Relaxed structures from a DFT study of B2H6 adsorbed on Si(111), with one CH3 on each top Si atom

They can include metastable forms and reference structures, such as a clean host or a free molecule. Learned potentials proposed many of the starting structures, and made any amorphous part.

A slab (B2C9H42Si54), relaxed in r2SCAN+rVV10 with the first 27 atoms held:
107
Lattice="11.531 0 0 -5.7655 9.9862 0 0 0 32" pbc="T T F"
H 1.919 1.111 5
H 5.762 1.111 5
H 9.606 1.111 5
H -0.003 4.44 5
H 3.841 4.44 5
H 7.684 4.44 5
H -1.925 7.769 5
H 1.919 7.769 5
H 5.762 7.769 5
Si 1.922 1.11 6.495
Si 5.766 1.11 6.495
Si 9.609 1.11 6.495
Si 0 4.438 6.495
Si 3.844 4.438 6.495
Si 7.687 4.438 6.495
Si -1.922 7.767 6.495
Si 1.922 7.767 6.495
Si 5.766 7.767 6.495
Si 0 0 7.28
Si 3.844 0 7.28
Si 7.687 0 7.28
Si -1.922 3.329 7.28
Si 1.922 3.329 7.28
Si 5.766 3.329 7.28
Si -3.844 6.657 7.28
Si 0 6.657 7.28
Si 3.844 6.657 7.28
Si 0 0.001 9.629
Si 3.843 0.001 9.629
Si 7.687 0.001 9.629
Si -1.922 3.329 9.629
Si 1.922 3.329 9.629
Si 5.765 3.329 9.629
Si -3.844 6.658 9.629
Si -0.001 6.658 9.629
Si 3.843 6.657 9.629
Si 0 2.22 10.414
Si 3.844 2.22 10.416
Si 7.687 2.22 10.414
Si -1.922 5.548 10.415
Si 1.921 5.548 10.414
Si 5.765 5.548 10.415
Si -3.843 8.877 10.414
Si -0.001 8.877 10.414
Si 3.844 8.877 10.412
Si 0 2.219 12.764
Si 3.842 2.22 12.767
Si 7.684 2.22 12.764
Si -1.923 5.548 12.765
Si 1.921 5.544 12.764
Si 5.764 5.547 12.764
Si -3.843 8.877 12.764
Si -0.003 8.877 12.763
Si 3.843 8.876 12.761
Si 9.608 1.11 13.548
Si 1.92 7.765 13.547
Si 1.921 1.109 13.558
Si 5.765 1.109 13.557
Si -0.001 4.437 13.557
Si 3.844 4.439 13.559
Si 7.687 4.439 13.557
Si -1.922 7.766 13.557
Si 5.767 7.767 13.552
C 1.925 1.109 15.465
C 5.767 1.115 15.464
C 9.621 1.104 15.454
C 0.001 4.437 15.463
C 3.842 4.445 15.465
C 7.688 4.44 15.463
C -1.918 7.77 15.463
C 1.922 7.781 15.453
C 5.766 7.767 15.457
H 10.254 0.295 15.824
H 6.178 2.049 15.85
H 4.755 7.632 15.845
H 2.29 8.742 15.818
H 2.533 0.29 15.853
H 6.368 0.295 15.858
H 0.915 0.993 15.861
H 4.754 1.007 15.856
H 8.615 0.964 15.856
H 2.332 2.044 15.854
H 10.013 2.042 15.852
H 0.604 3.614 15.853
H 4.447 3.626 15.859
H 8.291 3.619 15.854
H -1.011 4.326 15.855
H 2.829 4.332 15.855
H 6.675 4.329 15.855
H 0.413 5.369 15.854
H 4.249 5.38 15.854
H 8.099 5.373 15.852
H -1.314 6.949 15.853
H 2.562 6.995 15.857
H 6.383 6.957 15.851
H 0.917 7.636 15.853
H -2.929 7.66 15.857
H -1.506 8.703 15.851
H 6.155 8.707 15.852
H 3.598 9.051 17.763
H 3.977 7.162 18.42
H 5.428 9.681 18.397
B 3.402 8.162 18.708
B 4.277 9.681 18.694
H 9.468 0.696 18.977
H 2.25 8.161 19.001
H 4.08 8.791 19.642

A slab (B2C9H42Si54), relaxed in r2SCAN+rVV10 with the first 27 atoms held:
107
Lattice="11.531 0 0 -5.7655 9.9862 0 0 0 32" pbc="T T F"
H 1.919 1.111 5
H 5.762 1.111 5
H 9.606 1.111 5
H -0.003 4.44 5
H 3.841 4.44 5
H 7.684 4.44 5
H -1.925 7.769 5
H 1.919 7.769 5
H 5.762 7.769 5
Si 1.922 1.11 6.495
Si 5.766 1.11 6.495
Si 9.609 1.11 6.495
Si 0 4.438 6.495
Si 3.844 4.438 6.495
Si 7.687 4.438 6.495
Si -1.922 7.767 6.495
Si 1.922 7.767 6.495
Si 5.766 7.767 6.495
Si 0 0 7.28
Si 3.844 0 7.28
Si 7.687 0 7.28
Si -1.922 3.329 7.28
Si 1.922 3.329 7.28
Si 5.766 3.329 7.28
Si -3.844 6.657 7.28
Si 0 6.657 7.28
Si 3.844 6.657 7.28
Si -0.001 0 9.63
Si 3.843 0 9.629
Si 7.686 0 9.629
Si -1.923 3.329 9.63
Si 1.921 3.329 9.63
Si 5.765 3.329 9.629
Si -3.844 6.658 9.629
Si -0.001 6.659 9.629
Si 3.843 6.658 9.629
Si 0 2.219 10.416
Si 3.843 2.219 10.415
Si 7.687 2.219 10.416
Si -1.922 5.548 10.416
Si 1.92 5.549 10.414
Si 5.765 5.548 10.413
Si -3.843 8.877 10.415
Si 0 8.877 10.417
Si 3.843 8.877 10.415
Si -0.001 2.218 12.767
Si 3.842 2.214 12.765
Si 7.686 2.218 12.766
Si -1.922 5.548 12.766
Si 1.918 5.548 12.764
Si 5.764 5.546 12.762
Si -3.843 8.876 12.765
Si -0.001 8.876 12.768
Si 3.84 8.877 12.766
Si 3.84 4.434 13.547
Si 5.765 7.766 13.549
Si 1.921 1.107 13.559
Si 5.765 1.109 13.56
Si 9.609 1.109 13.559
Si -0.001 4.437 13.559
Si 7.687 4.437 13.555
Si -1.922 7.765 13.56
Si 1.921 7.765 13.559
C 1.924 1.105 15.465
C 5.763 1.116 15.467
C 9.61 1.11 15.465
C 0.003 4.439 15.465
C 3.84 4.45 15.453
C 7.684 4.438 15.46
C -1.915 7.766 15.466
C 1.924 7.772 15.465
C 5.778 7.763 15.456
H 6.672 4.311 15.848
H 4.205 5.411 15.817
H 6.409 6.953 15.828
H 2.526 0.282 15.854
H 6.367 0.297 15.861
H 10.212 0.289 15.857
H 0.912 0.995 15.858
H 4.75 1.004 15.857
H 8.597 1 15.857
H 2.336 2.036 15.857
H 10.02 2.043 15.855
H 6.171 2.05 15.856
H 0.606 3.617 15.855
H 8.297 3.626 15.856
H 4.482 3.665 15.857
H -1.009 4.33 15.859
H 2.835 4.303 15.853
H 0.416 5.372 15.853
H 8.078 5.377 15.854
H -1.306 6.947 15.854
H 2.527 6.953 15.861
H -2.924 7.649 15.865
H 4.772 7.625 15.858
H 0.912 7.661 15.859
H -1.507 8.7 15.855
H 2.333 8.707 15.851
H 6.172 8.7 15.852
H 5.499 5.799 17.759
H 5.589 3.905 18.511
H 7.343 6.228 18.506
B 5.125 4.981 18.717
B 6.183 6.381 18.717
H 3.964 5.134 18.921
H 5.718 7.456 18.919
H 5.807 5.565 19.678

A slab (B2C9H42Si54), relaxed in r2SCAN+rVV10 with the first 27 atoms held:
107
Lattice="11.531 0 0 -5.7655 9.9862 0 0 0 32" pbc="T T F"
H 1.919 1.111 5
H 5.762 1.111 5
H 9.606 1.111 5
H -0.003 4.44 5
H 3.841 4.44 5
H 7.684 4.44 5
H -1.925 7.769 5
H 1.919 7.769 5
H 5.762 7.769 5
Si 1.922 1.11 6.495
Si 5.766 1.11 6.495
Si 9.609 1.11 6.495
Si 0 4.438 6.495
Si 3.844 4.438 6.495
Si 7.687 4.438 6.495
Si -1.922 7.767 6.495
Si 1.922 7.767 6.495
Si 5.766 7.767 6.495
Si 0 0 7.28
Si 3.844 0 7.28
Si 7.687 0 7.28
Si -1.922 3.329 7.28
Si 1.922 3.329 7.28
Si 5.766 3.329 7.28
Si -3.844 6.657 7.28
Si 0 6.657 7.28
Si 3.844 6.657 7.28
Si -0.001 0.001 9.629
Si 3.843 0.001 9.629
Si 7.687 0 9.629
Si -1.923 3.33 9.629
Si 1.921 3.33 9.628
Si 5.765 3.33 9.629
Si -3.844 6.658 9.629
Si -0.001 6.657 9.629
Si 3.843 6.658 9.629
Si -0.001 2.22 10.413
Si 3.844 2.22 10.412
Si 7.687 2.219 10.414
Si -1.922 5.548 10.416
Si 1.921 5.549 10.414
Si 5.766 5.549 10.414
Si -3.844 8.877 10.414
Si -0.001 8.876 10.414
Si 3.843 8.877 10.415
Si -0.002 2.22 12.763
Si 3.843 2.22 12.761
Si 7.689 2.22 12.764
Si -1.923 5.547 12.767
Si 1.919 5.548 12.763
Si 5.765 5.548 12.764
Si -3.845 8.873 12.764
Si -0.001 8.875 12.763
Si 3.843 8.876 12.765
Si 1.92 1.108 13.547
Si 5.767 1.109 13.548
Si 9.609 1.109 13.556
Si 0 4.438 13.558
Si 3.842 4.439 13.551
Si 7.686 4.438 13.558
Si -1.922 7.766 13.557
Si 1.921 7.767 13.556
Si 5.764 7.766 13.556
C 1.922 1.125 15.453
C 5.756 1.105 15.454
C 9.613 1.112 15.462
C 0.002 4.442 15.464
C 3.846 4.442 15.455
C 7.685 4.434 15.464
C -1.924 7.767 15.463
C 1.921 7.77 15.462
C 5.767 7.768 15.462
H 4.741 0.949 15.823
H 2.304 2.08 15.82
H 4.466 3.633 15.844
H 4.243 5.38 15.846
H 2.55 0.327 15.855
H 6.383 0.305 15.853
H 10.215 0.291 15.854
H 0.916 0.994 15.854
H 8.601 1.003 15.856
H 10.025 2.045 15.851
H 6.122 2.052 15.855
H 0.608 3.625 15.86
H 8.291 3.615 15.854
H -1.011 4.329 15.856
H 2.838 4.313 15.853
H 6.673 4.318 15.856
H 0.409 5.378 15.851
H 8.091 5.368 15.857
H -1.323 6.945 15.855
H 2.524 6.949 15.855
H 6.369 6.946 15.853
H -2.938 7.656 15.852
H 0.908 7.659 15.852
H 4.754 7.658 15.854
H -1.514 8.699 15.856
H 2.33 8.704 15.851
H 6.179 8.7 15.851
H 3.779 1.946 17.763
H 5.259 3.186 18.409
H 2.356 3.275 18.359
B 4.647 2.212 18.71
B 2.896 2.265 18.68
H 5.191 1.203 19.027
H 2.281 1.293 18.977
H 3.765 2.529 19.632

A slab (B2C9H42Si54), relaxed in r2SCAN+rVV10 with the first 27 atoms held:
107
Lattice="11.531 0 0 -5.7655 9.9862 0 0 0 32" pbc="T T F"
H 1.919 1.111 5
H 5.762 1.111 5
H 9.606 1.111 5
H -0.003 4.44 5
H 3.841 4.44 5
H 7.684 4.44 5
H -1.925 7.769 5
H 1.919 7.769 5
H 5.762 7.769 5
Si 1.922 1.11 6.495
Si 5.766 1.11 6.495
Si 9.609 1.11 6.495
Si 0 4.438 6.495
Si 3.844 4.438 6.495
Si 7.687 4.438 6.495
Si -1.922 7.767 6.495
Si 1.922 7.767 6.495
Si 5.766 7.767 6.495
Si 0 0 7.28
Si 3.844 0 7.28
Si 7.687 0 7.28
Si -1.922 3.329 7.28
Si 1.922 3.329 7.28
Si 5.766 3.329 7.28
Si -3.844 6.657 7.28
Si 0 6.657 7.28
Si 3.844 6.657 7.28
Si 0 0.001 9.629
Si 3.843 0.001 9.629
Si 7.687 0.001 9.629
Si -1.922 3.33 9.629
Si 1.921 3.33 9.629
Si 5.765 3.33 9.628
Si -3.844 6.658 9.629
Si 0 6.658 9.629
Si 3.843 6.657 9.628
Si 0 2.22 10.414
Si 3.844 2.22 10.414
Si 7.687 2.22 10.412
Si -1.921 5.549 10.414
Si 1.922 5.548 10.416
Si 5.765 5.549 10.414
Si -3.843 8.877 10.415
Si 0 8.877 10.415
Si 3.843 8.876 10.413
Si 0.003 2.22 12.764
Si 3.843 2.22 12.764
Si 7.687 2.22 12.761
Si -1.921 5.548 12.763
Si 1.922 5.547 12.767
Si 5.763 5.549 12.763
Si -3.844 8.877 12.765
Si 0 8.874 12.765
Si 3.844 8.875 12.762
Si 5.766 1.109 13.55
Si 9.611 1.109 13.546
Si 7.687 4.44 13.55
Si 1.923 1.109 13.556
Si -0.001 4.438 13.558
Si 3.844 4.438 13.558
Si -1.922 7.766 13.556
Si 1.923 7.766 13.557
Si 5.766 7.767 13.556
C 1.927 1.113 15.462
C 5.769 1.125 15.456
C 9.6 1.103 15.452
C -0.001 4.435 15.464
C 3.847 4.442 15.464
C 7.691 4.443 15.454
C -1.92 7.768 15.462
C 1.921 7.766 15.463
C 5.765 7.77 15.462
H 8.585 0.943 15.82
H 6.155 2.077 15.825
H 8.314 3.635 15.842
H 8.087 5.382 15.845
H 2.53 0.292 15.853
H 6.394 0.324 15.857
H 10.229 0.305 15.851
H 0.915 1.003 15.857
H 4.762 0.997 15.857
H 2.339 2.046 15.85
H 9.963 2.051 15.854
H 0.605 3.615 15.853
H 4.453 3.625 15.859
H -1.013 4.319 15.855
H 2.835 4.329 15.856
H 6.684 4.312 15.853
H 0.405 5.369 15.856
H 4.254 5.378 15.851
H -1.317 6.947 15.853
H 2.522 6.944 15.854
H 6.368 6.95 15.855
H -2.932 7.659 15.854
H 0.907 7.655 15.852
H 4.752 7.659 15.852
H -1.508 8.701 15.851
H 2.331 8.698 15.856
H 6.174 8.704 15.85
H 7.685 1.957 17.761
H 9.175 3.203 18.374
H 6.27 3.28 18.389
B 8.574 2.226 18.688
B 6.822 2.273 18.698
H 9.129 1.22 18.993
H 6.218 1.297 19.009
H 7.711 2.54 19.63
